Relaxed structures: MgPtSi

In MgPtSi, every Mg atom was replaced by Cd or In. Each began in the structure of MgPtSi, and the atoms and the lattice relaxed within its symmetry.

MgPtSi (Pnma), relaxed in PBEsol (VASP):
{"group": "Pnma", "cell": {"a": 6.493, "b": 4.067, "c": 7.207}, "sites": [["Mg", "4c", 0.0075, 0.25, 0.8182], ["Pt", "4c", 0.1743, 0.25, 0.4334], ["Si", "4c", 0.2026, 0.75, 0.6185]]}

MgPtSi (Pnma), relaxed in TM (VASP):
{"group": "Pnma", "cell": {"a": 6.436, "b": 4.042, "c": 7.231}, "sites": [["Mg", "4c", 0.0115, 0.25, 0.8195], ["Pt", "4c", 0.1694, 0.25, 0.4367], ["Si", "4c", 0.2084, 0.75, 0.6224]]}

CdPtSi (Pnma), relaxed in PBEsol (VASP):
{"group": "Pnma", "cell": {"a": 6.599, "b": 3.826, "c": 7.87}, "sites": [["Cd", "4c", 0.027, 0.75, 0.1549], ["Pt", "4c", 0.2075, 0.25, 0.3628], ["Si", "4c", 0.1501, 0.75, 0.5581]]}

CdPtSi (Pnma), relaxed in TM (VASP):
{"group": "Pnma", "cell": {"a": 6.564, "b": 3.834, "c": 7.851}, "sites": [["Cd", "4c", 0.0273, 0.75, 0.1546], ["Pt", "4c", 0.209, 0.25, 0.3603], ["Si", "4c", 0.1487, 0.75, 0.5558]]}

InPtSi (Pnma), relaxed in PBEsol (VASP):
{"group": "Pnma", "cell": {"a": 7.284, "b": 4.505, "c": 6.434}, "sites": [["In", "4c", 0.0355, 0.75, 0.161], ["Pt", "4c", 0.1216, 0.25, 0.4471], ["Si", "4c", 0.2181, 0.75, 0.6058]]}

InPtSi (Pnma), relaxed in TM (VASP):
{"group": "Pnma", "cell": {"a": 7.194, "b": 4.505, "c": 6.457}, "sites": [["In", "4c", 0.0351, 0.75, 0.1644], ["Pt", "4c", 0.1212, 0.25, 0.4446], ["Si", "4c", 0.2223, 0.75, 0.6016]]}

CdPtSi (Pnma), held on the lattice of MgPtSi, relaxed in r2SCAN (VASP):
{"group": "Pnma", "cell": {"a": 6.518, "b": 4.067, "c": 7.224}, "sites": [["Cd", "4c", 0.0094, 0.25, 0.828], ["Pt", "4c", 0.1676, 0.25, 0.4341], ["Si", "4c", 0.2006, 0.75, 0.6225]]}

CdPtSi (Pnma), held on the lattice of MgPtSi, relaxed in PBEsol (VASP):
{"group": "Pnma", "cell": {"a": 6.493, "b": 4.067, "c": 7.207}, "sites": [["Cd", "4c", 0.0096, 0.25, 0.8274], ["Pt", "4c", 0.167, 0.25, 0.4357], ["Si", "4c", 0.2023, 0.75, 0.6232]]}

CdPtSi (Pnma), held on the lattice of MgPtSi, relaxed in TM (VASP):
{"group": "Pnma", "cell": {"a": 6.436, "b": 4.043, "c": 7.231}, "sites": [["Cd", "4c", 0.0113, 0.25, 0.8259], ["Pt", "4c", 0.1649, 0.25, 0.436], ["Si", "4c", 0.207, 0.75, 0.6234]]}
